Relaxed structures: amorphous As24Ge11.5S41.3Se23.2

A learned potential made each cell by melting and quenching, and set its density. DFT then relaxed only the atoms.

A cell of the glass (As20Ge9S34Se19), relaxed in r2SCAN-D3:
82
Lattice="13.4334 0 0 0 13.4334 0 0 0 13.4334" pbc="T T T"
Se 9.473 2.775 0.279
Se 6.237 7.232 0.392
As 0.461 1.971 0.79
Se 12.794 4.186 0.866
Se 0.327 7.694 1.07
Ge 7.347 11.062 1.12
Ge 4.754 8.789 1.337
S 8.971 9.549 1.345
S 6.055 3.11 1.547
As 1.326 5.559 1.505
Se 7.646 13.329 1.648
S 12.157 1.114 2.055
Se 4.129 3.977 2.202
S 2.086 10.853 2.191
S 5.61 10.543 2.436
As 12.687 12.379 2.502
As 7.905 5.439 2.868
S 3.537 7.737 2.898
As 1.53 8.78 2.936
Se 3.991 0.489 3.066
S 7.247 3.281 3.198
S 10.612 12.14 3.415
S 1.402 2.638 3.816
As 10.908 3.876 3.867
As 3.642 2.579 4.154
Se 6.301 6.421 4.422
S 9.496 5.503 4.468
Se 10.967 10.258 4.509
S 0.504 12.366 4.482
S 12.507 5.216 4.821
As 4.038 12.543 5.065
S 7.859 7.847 5.243
Ge 0.661 3.856 5.546
As 12.193 1.233 5.617
Se 10.114 2.396 5.604
S 6.91 9.571 5.708
Se 6.378 12.596 5.704
Ge 12.487 11.447 5.898
S 2.064 5.472 6.114
Se 6.701 2.619 6.595
S 3.572 0.618 6.715
S 3.865 8.114 6.836
S 13.417 2.47 7.133
S 0.279 10.023 7.079
S 11.503 13.072 7.055
As 5.725 0.614 7.501
As 3.49 4.519 7.615
As 3.45 10.12 7.824
As 7.098 5.893 7.931
Ge 7.031 9.635 7.988
S 8.802 11.037 7.998
S 9.155 4.836 8.069
Se 4.206 6.731 8.532
As 8.135 2.925 8.57
S 5.284 10.49 9.125
Se 7.821 7.767 9.241
S 2.204 3.796 9.314
As 0.255 10.627 9.281
Se 1.04 12.95 9.337
As 6.186 4.132 9.527
As 0.832 5.589 9.509
S 2.185 9.492 9.615
S 9.453 10.94 9.961
S 12.454 4.601 10.384
As 9.682 13.139 10.415
S 7.673 0.539 11.228
Se 1.963 6.712 11.352
As 9.203 3.979 11.61
Se 6.915 4.7 11.716
Ge 0.973 13.044 11.695
S 13.296 1.504 12.077
Ge 12.255 5.94 12.213
S 6.934 10.608 12.432
S 0.198 11.065 12.479
S 10.443 12.66 12.496
S 9.995 5.811 12.607
Se 3.649 9.232 12.723
S 2.897 13.004 12.84
Se 2.688 5.181 12.938
As 8.007 8.659 12.894
Ge 8.798 0.594 13.15
Ge 2.237 10.934 13.413

A cell of the glass (As18Ge9S32Se18), relaxed in r2SCAN-D3:
77
Lattice="13.1568 0 0 0 13.1568 0 0 0 13.1568" pbc="T T T"
S 2.497 9.892 0.101
S 8.103 12.921 0.648
As 1.365 1.846 0.7
S 6.392 9.711 0.761
S 4.958 5.255 0.978
Se 8.394 3.024 1.223
S 6.628 6.381 1.276
S 1.773 12.875 1.308
As 10.097 7.888 1.483
S 11.864 4.064 1.627
S 11.17 0.629 1.973
Ge 7.208 11.384 1.974
As 12.498 7.953 2.287
As 8.949 1.008 2.396
Ge 5.872 8.229 2.367
As 9.809 4.493 2.512
S 3.655 8.118 2.657
Se 12.483 10.359 2.666
As 12.112 2.379 3.117
S 8.918 10.794 3.264
Se 5.364 11.989 3.351
S 1.702 5.087 3.53
Ge 3.333 6.505 4.181
S 10.288 3.124 4.281
S 11.853 7.191 4.31
S 6.769 8.299 4.415
As 0.668 12.799 4.445
S 5.195 5.477 4.796
As 13.115 10.437 4.976
As 4.457 3.328 5.139
Ge 0.503 6.144 5.101
As 7.854 10.146 5.123
Se 6.878 2.733 5.348
S 6.393 11.879 5.303
S 2.702 12.702 5.37
S 2.142 7.467 5.824
S 11.082 10.915 5.912
Se 12.495 0.796 6.213
S 9.252 5.94 6.36
Se 12.748 4.839 6.849
S 3.905 3.395 7.284
S 3.888 9.651 7.443
Se 1.002 1.768 7.53
Se 7.019 1.914 7.519
As 11.138 6.526 7.493
Ge 2.13 12.828 7.527
S 8.224 7.226 7.564
Ge 11.76 11.702 7.896
As 5.96 3.968 8.151
S 0.787 11.154 8.167
Se 7.284 11.224 8.331
Ge 4.952 11.091 8.741
S 3.989 13.112 8.711
S 10.76 0.293 8.858
S 4.646 6.719 9.088
Ge 3.521 8.615 9.429
Se 10.556 10.167 9.353
As 8.171 6.009 9.517
Se 10.526 5.357 9.551
S 1.834 4.454 10.224
Se 1.4 7.963 10.171
S 7.681 12.225 10.28
Se 5.44 3.543 10.511
Ge 3.848 5.324 10.649
As 9.936 12.145 10.557
As 2.439 2.301 10.666
S 4.603 10.097 10.706
Se 8.02 7.918 10.954
As 10.389 7.866 11.472
Se 0.324 1.559 11.69
Se 13.092 11.336 11.79
As 0.645 9.113 12.288
As 2.16 11.999 12.407
Se 3.502 2.356 12.837
Se 3.616 6.385 12.783
S 10.47 6.254 13.1
S 10.304 9.527 13.08

A cell of the glass (As20Ge10S34Se19), relaxed in r2SCAN-D3:
83
Lattice="13.4835 0 0 0 13.4835 0 0 0 13.4835" pbc="T T T"
S 8.813 8.562 0.053
Se 11.516 0.009 0.232
S 4.108 3.713 0.503
Ge 5.432 1.939 0.626
As 0.843 4.853 0.63
S 12.001 10.026 0.594
S 12.646 6.317 1.02
Se 1.843 9.725 1.039
S 4.471 0.082 1.437
Se 8.103 5.237 1.573
Se 13.057 3.09 1.943
Ge 8.532 7.511 1.997
S 7.046 2.097 2.155
S 2.116 5.857 2.189
As 0.749 11.442 2.337
As 3.73 10.117 2.473
Ge 3.579 4.25 2.623
As 5.197 7.044 2.575
As 11.052 10.193 2.65
As 11.727 5.167 2.766
Se 7.292 11.702 2.889
Ge 6.098 0.248 2.994
Se 10.517 7.838 3.285
S 6.945 8.217 3.393
S 10.423 2.162 3.638
S 2.536 11.568 3.74
S 2.913 2.522 3.836
S 12.947 10.212 3.833
S 5.179 5.135 3.859
Ge 0.694 2.53 4.032
Se 3.646 8.223 3.972
S 13.23 5.7 4.397
Se 0.195 0.364 4.644
As 11.094 0.387 4.591
Se 8.326 11.786 5
S 5.437 0.647 5.086
S 8.412 5.484 5.386
S 13.262 3.983 5.492
Ge 6.327 12.38 6.142
S 4.779 10.788 6.202
As 8.798 7.369 6.59
As 10.228 2.984 6.699
S 10.783 0.821 6.867
S 11.045 6.903 6.925
As 6.948 4.654 6.952
Se 3.458 5.98 6.985
Se 5.902 9.342 7.477
Se 2.682 2.343 7.646
Se 8.023 2.639 7.626
S 11.739 10.533 7.735
S 2.476 7.659 8.026
S 6.798 12.868 8.265
As 0.611 6.409 8.354
Se 7.688 6.396 8.5
Ge 11.414 8.428 8.467
Se 11.46 3.918 8.613
Ge 3.173 4.37 8.758
Ge 5.942 11.001 9.206
As 2.004 0.753 9.385
As 10.338 11.09 9.43
S 13.285 0.544 9.58
S 9.568 8.921 9.603
S 13.042 7.756 9.83
S 5.044 4.194 10.002
S 1.493 5.086 10.014
S 3.846 10.925 9.976
Ge 11.83 2.178 10.115
As 4.866 1.946 10.401
S 9.973 0.977 10.534
S 7.292 10.891 11
S 11.949 11.042 11.053
Se 2.655 1.9 11.407
Se 9.289 4.734 11.482
Se 4.07 11.915 11.922
S 12.429 3.278 11.979
S 6.359 1.718 12.1
As 7.407 7.632 12.065
As 9.627 1.158 12.741
Se 5.213 8.43 12.738
As 7.309 5.216 12.808
As 5.962 10.735 12.822
As 10.655 11.413 12.864
As 10.522 3.492 13.126

A cell of the glass (As20Ge9S34Se19), relaxed in r2SCAN-D3:
82
Lattice="13.4334 0 0 0 13.4334 0 0 0 13.4334" pbc="T T T"
Ge 5.885 5.046 0.007
Se 1.75 12.679 0.067
Se 9.263 8.664 0.556
As 11.521 3.67 0.785
S 5.881 7.059 0.995
S 1.552 6.727 1.425
As 2.64 8.752 1.409
As 13.422 11.622 1.373
S 5.454 3.567 1.634
S 4.886 11.416 1.563
As 1.667 2.171 1.822
Se 12.771 1.716 1.887
As 9.299 6.904 2.155
S 1.051 9.997 2.498
S 6.061 10.03 2.55
S 8.493 3.524 2.919
As 4.729 13.257 2.855
S 11.324 7.587 2.996
As 2.804 5.811 3.065
Se 7.097 0.108 3.27
Se 9.907 11.097 3.274
As 6.511 4.572 3.384
Se 1.75 3.65 3.67
Ge 7.55 11.281 3.706
S 8.172 7.815 4.01
Ge 10.081 8.924 4.265
S 11.602 4.187 4.44
As 12.521 2.148 4.465
Se 10.322 1.125 4.691
S 1.863 7.072 4.74
S 5.788 3.03 4.899
As 9.503 3.383 4.946
Se 4.003 12.288 4.96
S 12.993 11.804 5.649
S 7.086 10.566 5.806
As 5.274 0.306 6.344
S 5.248 6.333 6.283
As 10.816 11.445 6.258
S 10.781 9.177 6.357
Ge 3.012 6.413 6.503
Ge 4.914 4.148 6.648
S 0.656 10.346 6.588
S 2.709 4.255 7.005
Se 7.306 12.382 6.983
Se 0.052 1.699 7.409
S 12.985 5.7 7.65
S 3.856 0.032 8.074
S 10.457 3.628 8.108
Se 2.556 8.008 8.209
S 5.875 3.201 8.43
Se 11.373 11.775 8.706
Ge -0.001 10.526 8.756
As 12.41 0.783 9.126
Se 10.098 1.725 9.124
Ge 0.555 7.082 9.071
As 6.292 9.057 9.063
As 12.269 4.285 9.313
Ge 4.419 1.748 9.359
Se 8.554 9.727 9.642
S 12.556 8.698 9.659
S 6.059 7.017 10.012
S 1.655 11.39 9.968
S 2.496 2.345 10.318
As 7.569 11.8 10.48
Se 5.428 10.741 10.63
S 11.158 5.783 10.657
S 1.19 6.01 10.894
S 5.498 1.288 11.246
As 7.948 6.994 11.311
Se 4.121 4.746 11.928
Ge 1.26 10.827 12.107
As 3.713 2.387 12.245
As 12.756 6.172 12.206
Se 7.95 4.841 12.333
S 10.687 2.537 12.434
S 2.568 9.078 12.571
S 7.987 11.725 12.738
Se 12.501 10.427 12.862
Se 9.842 12.854 12.902
S 13.333 4.103 12.999
S 9.028 1.557 13.065
As 7.01 8.467 13.077

A cell of the glass (As18Ge9S32Se18), relaxed in r2SCAN-D3:
77
Lattice="13.1568 0 0 0 13.1568 0 0 0 13.1568" pbc="T T T"
As 7.055 2.688 0.45
Ge 2.46 5.894 0.48
S 0.291 6.436 0.622
S 11.111 9.111 0.609
Ge 4.067 3.005 0.748
Ge 4.145 8.964 0.743
S 12.774 2.148 1.072
S 5.724 4.442 1.089
As 6.044 11.366 1.229
As 10.575 1.585 1.275
As 3.05 0.031 1.531
S 2.276 9.278 1.924
Se 6.144 9.053 2.014
S 10.38 6.286 2.395
S 3.089 2.103 2.541
S 3.348 5.934 2.529
S 1.182 12.387 2.549
As 10.057 8.58 2.552
Se 7.343 1.699 2.668
S 4.62 12.201 2.807
As 8.213 3.946 3.041
Se 11.04 13.101 2.954
As 0.032 1.104 3.06
As 2.117 7.611 3.474
S 0.248 4.502 3.675
S 11.71 9.253 3.915
Ge 11.314 5.293 4.143
Se 10.056 3.298 4.456
Se 6.586 4.892 4.532
Se 3.835 8.023 5.105
S 6.852 11.777 5.237
As 3.235 10.359 5.396
S 1.125 4.286 5.484
Se 8.386 8.246 5.458
Ge 10.7 8.393 5.739
As 6.982 0.846 5.796
S 4.792 1.391 6.097
As 8.162 5.785 6.111
S 11.592 6.357 6.071
As 8.812 11.205 6.095
S 1.062 10.209 6.178
Se 0.326 2.408 6.442
S 4.091 10.623 7.499
S 6.65 6.308 7.704
Se 11.354 9.58 7.698
Se 7.785 0.834 8.073
Ge 2.079 9.982 8.149
S 7.861 10.469 8.07
Ge 4.581 1.485 8.312
As 6.897 4.168 8.41
Ge 12.829 3.401 8.517
S 10.627 3.947 8.634
As 0.256 6.991 8.596
S 2.441 1.058 8.933
S 1.224 4.968 8.912
S 2.313 7.876 8.865
S 4.783 3.599 9.031
As 9.326 9.093 8.976
Se 6.012 13.079 9.315
S 1.219 11.287 9.804
S 2.687 12.617 10.258
Se 12.879 1.981 10.442
Ge 10.716 2.891 10.613
As 9.232 6.152 10.713
S 12.386 7.406 10.676
Se 10.164 10.536 10.749
Se 7.456 4.53 10.803
Se 9.137 1.241 11.278
As 12.953 5.554 11.764
Se 8.051 7.548 12.239
Se 10.617 4.719 12.315
Se 3.831 7.277 12.297
S 10.471 0.137 12.632
S 2.544 3.924 12.576
As 9.167 9.665 12.73
S 4.556 10.831 12.736
S 5.273 1.47 12.808

A cell of the glass (As20Ge9S33Se19), relaxed in r2SCAN-D3:
81
Lattice="13.379 0 0 0 13.379 0 0 0 13.379" pbc="T T T"
Se 6.811 2.497 0.123
Se 11.197 7.563 0.33
Se 9.962 13.136 0.412
As 10.446 10.733 0.584
Ge 2.924 12.855 0.77
S 5.438 5.662 1.055
Ge 1.131 3.874 1.151
Se 8.291 10.319 1.518
S 1.044 0.117 1.821
Se 8.875 6.555 1.861
S 4.866 13.04 1.874
S 2.961 2.955 2.013
Ge 4.085 4.756 2.573
Se 13.03 4.302 2.948
S 2.874 6.563 3.021
S 13.217 7.999 3.126
Se 7.897 1.442 3.179
As 8.591 8.553 3.19
As 7.347 3.779 3.357
Se 6.209 8.4 3.591
S 2.902 10.913 3.702
Ge 1.185 12.345 3.724
Ge 0.837 6.142 3.858
S 12.655 11.204 3.928
S 5.255 3.757 4.209
S 11.356 0.945 4.453
Ge 0.141 9.358 4.837
S 10.038 12.797 4.811
S 6.772 12.298 5.049
As 10.47 4.348 5.12
S 10.842 6.545 5.292
As 8.194 0.644 5.422
S 1.494 0.28 5.495
Se 8.111 4.476 5.546
Se 2.343 9.812 5.534
As 6.369 7.799 5.958
Ge 12.837 0.888 6.149
S 1.061 6.143 6.056
S 4.433 6.647 6.171
S 8.945 9.489 6.475
S 3.235 2.8 6.669
Ge 7.257 10.934 6.74
S 13.169 3.011 6.814
S 12.468 8.977 6.766
S 5.433 9.691 6.888
As 12.42 6.684 7.01
As 5.308 3.294 7.369
Se 11.094 3.557 7.362
As 10.2 10.997 7.632
S 12.091 13.132 7.929
Se 4.968 5.643 8.055
Se 8.232 12.185 8.495
As 2.507 2.926 8.845
Se 1.858 0.655 9.344
S 0.876 6.891 9.348
As 3.892 8.468 9.418
Se 10.423 7.715 9.545
As 12.915 1.084 9.609
Se 4.768 2.554 9.62
As 11.274 9.913 9.76
S 3.253 10.612 9.89
S 6.108 8.749 10.011
Ge 12.503 6.94 10.577
S 12.607 12.839 11.203
S 11.969 4.902 11.336
Se 6.753 5.327 11.255
As 10.375 13.123 11.434
As 0.755 4.274 11.548
S 3.544 7.523 11.459
Se 9.667 10.735 11.465
As 4.335 10.93 11.821
S 8.78 5.212 12.108
As 5.359 8.655 12.139
S 12.704 8.413 12.263
S 3.564 0.902 12.529
As 5.236 4.138 12.76
S 0.256 2.532 13.001
As 8.87 7.323 12.965
As 5.656 0.344 13.212
S 1.549 5.615 13.237
Se 2.508 10.686 13.352
